Relaxed crystal structures

Gd2WO6 (P212121), relaxed in r2SCAN+U:
{"group": "P2_12_12_1", "cell": {"a": 5.288, "b": 9.15, "c": 10.021}, "sites": [["Gd", "4a", 0.0215, 0.1038, 0.4648], ["Gd", "4a", 0.0346, 0.2192, 0.8708], ["W", "4a", 0.0402, 0.4954, 0.3482], ["O", "4a", 0.0778, 0.8464, 0.029], ["O", "4a", 0.1728, 0.952, 0.2929], ["O", "4a", 0.1873, 0.6366, 0.8201], ["O", "4a", 0.1896, 0.6384, 0.2379], ["O", "4a", 0.2262, 0.1121, 0.0671], ["O", "4a", 0.249, 0.5895, 0.4918]]}
